Relaxed structures: MoRh4Pt4

One point defect at a time was put into MoRh4Pt4: Pt vacancy; Rh-on-Pt antisite. The perfect cell has 27 atoms. Its lattice was held, and the atoms relaxed.

MoRh4Pt4 (I4/mmm), relaxed in PBEsol:
{"group": "I4/mmm", "cell": {"a": 8.15, "c": 3.872}, "sites": [["Mo", "2a", 0, 0, 0], ["Pt", "8h", 0.1641, 0.1641, 0.5], ["Rh", "8i", 0, 0.332, 0]]}

A neutral Pt vacancy in MoRh4Pt4 (I4/mmm), 27-atom cell, relaxed in r2SCAN:
{"group": "Fmm2", "cell": {"a": 11.588, "b": 11.682, "c": 11.588}, "sites": [["Mo", "4a", 0, 0, 0.0032], ["Mo", "8c", 0, 0.1659, 0.4964], ["Pt", "4a", 0, 0, 0.6642], ["Pt", "8c", 0, 0.1651, 0.1661], ["Pt", "8c", 0, 0.166, 0.8364], ["Pt", "8d", 0.1553, 0, 0.4938], ["Pt", "16e", 0.166, 0.165, 0.0005], ["Rh", "8d", 0.1621, 0, 0.17], ["Rh", "8d", 0.1693, 0, 0.8333], ["Rh", "16e", 0.1608, 0.1633, 0.3349], ["Rh", "16e", 0.1669, 0.166, 0.6657]]}

A neutral Pt vacancy in MoRh4Pt4 (I4/mmm), 27-atom cell, relaxed in PBEsol:
{"group": "Fmm2", "cell": {"a": 11.527, "b": 11.616, "c": 11.527}, "sites": [["Mo", "4a", 0, 0, 0.0026], ["Mo", "8c", 0, 0.1661, 0.4971], ["Pt", "4a", 0, 0, 0.6639], ["Pt", "8c", 0, 0.1647, 0.1663], ["Pt", "8c", 0, 0.1663, 0.8361], ["Pt", "8d", 0.1564, 0, 0.4941], ["Pt", "16e", 0.1659, 0.1652, 0.0006], ["Rh", "8d", 0.1631, 0, 0.1699], ["Rh", "8d", 0.1691, 0, 0.8334], ["Rh", "16e", 0.1619, 0.1637, 0.3345], ["Rh", "16e", 0.1668, 0.1661, 0.6658]]}

A neutral Rh-on-Pt antisite in MoRh4Pt4 (I4/mmm), 27-atom cell, relaxed in r2SCAN:
{"group": "Fmm2", "cell": {"a": 11.588, "b": 11.682, "c": 11.588}, "sites": [["Mo", "4a", 0, 0, 0.0008], ["Mo", "8c", 0, 0.1646, 0.4973], ["Pt", "4a", 0, 0, 0.6636], ["Pt", "8c", 0, 0.1657, 0.1649], ["Pt", "8c", 0, 0.1668, 0.8359], ["Pt", "8d", 0.1636, 0, 0.4995], ["Pt", "16e", 0.1639, 0.1668, 0.0001], ["Rh", "4a", 0, 0, 0.3385], ["Rh", "8d", 0.1646, 0, 0.1668], ["Rh", "8d", 0.1657, 0, 0.834], ["Rh", "16e", 0.1648, 0.1656, 0.3341], ["Rh", "16e", 0.166, 0.1667, 0.6659]]}

A neutral Rh-on-Pt antisite in MoRh4Pt4 (I4/mmm), 27-atom cell, relaxed in PBEsol:
{"group": "Fmm2", "cell": {"a": 11.527, "b": 11.616, "c": 11.527}, "sites": [["Mo", "4a", 0, 0, 0.0006], ["Mo", "8c", 0, 0.1649, 0.4977], ["Pt", "4a", 0, 0, 0.6638], ["Pt", "8c", 0, 0.1657, 0.1651], ["Pt", "8c", 0, 0.1668, 0.8357], ["Pt", "8d", 0.1637, 0, 0.4994], ["Pt", "16e", 0.1641, 0.1667, 0], ["Rh", "4a", 0, 0, 0.3379], ["Rh", "8d", 0.1649, 0, 0.167], ["Rh", "8d", 0.1659, 0, 0.8338], ["Rh", "16e", 0.1651, 0.1656, 0.3339], ["Rh", "16e", 0.1661, 0.1666, 0.6661]]}
